Relaxed crystal structures

KNa2VO4 (P21/m), relaxed in r2SCAN:
{"group": "P2_1/m", "cell": {"a": 5.795, "b": 5.794, "c": 7.163, "beta": 83.57}, "sites": [["K", "2e", 0.7254, 0.25, 0.4796], ["Na", "2e", 0.7523, 0.75, 0.1949], ["Na", "2e", 0.7032, 0.25, -0.0092], ["V", "2e", 0.2721, 0.25, 0.2631], ["O", "2e", 1.0465, 0.25, 0.1255], ["O", "2e", 0.1778, 0.25, 0.4974], ["O", "4f", 0.4477, 0.4855, 0.2138]]}

K2LiVO4 (P21/m), relaxed in r2SCAN:
{"group": "P2_1/m", "cell": {"a": 5.468, "b": 5.649, "c": 7.588, "beta": 87.38}, "sites": [["K", "2e", 0.7011, 0.25, 0.5187], ["K", "2e", 0.8338, 0.75, 0.1751], ["Li", "2e", 0.6287, 0.25, 0.0245], ["V", "2e", 0.2016, 0.25, 0.2454], ["O", "2e", 0.9055, 0.25, 0.1791], ["O", "2e", 0.2061, 0.25, 0.471], ["O", "4f", 0.3528, 0.4926, 0.161]]}

Na3VO4 (C2), relaxed in r2SCAN:
{"group": "C2", "cell": {"a": 8.78, "b": 5.789, "c": 5.738, "beta": 129.29}, "sites": [["Na", "2a", 0, 0, 0], ["Na", "4c", 0.2477, 0.0624, 0.7461], ["V", "2b", 0, 0.5797, 0.5], ["O", "4c", 0.1183, 0.7536, 0.8139], ["O", "4c", 0.1642, 0.4084, 0.5137]]}

KNa2VO4 (P21/m), relaxed in r2SCAN:
{"group": "P2_1/m", "cell": {"a": 5.867, "b": 5.799, "c": 7.171, "beta": 87.95}, "sites": [["Na", "2e", 0.6649, 0.25, 0.5589], ["K", "2e", 0.8874, 0.75, 0.1707], ["Na", "2e", 0.6136, 0.25, 0.0616], ["V", "2e", 0.1816, 0.25, 0.2829], ["O", "2e", 0.8895, 0.25, 0.2803], ["O", "2e", 0.2854, 0.25, 0.5003], ["O", "4f", 0.2862, 0.4877, 0.164]]}

NaCaVO4 (Cmcm), relaxed in PBEsol:
{"group": "Cmcm", "cell": {"a": 5.849, "b": 9.256, "c": 7.105}, "sites": [["Na", "4c", 0, 0.6793, 0.25], ["Ca", "4a", 0, 0, 0], ["V", "4c", 0, 0.352, 0.25], ["O", "8g", 0.241, 0.4625, 0.25], ["O", "8f", 0, 0.2455, 0.0576]]}
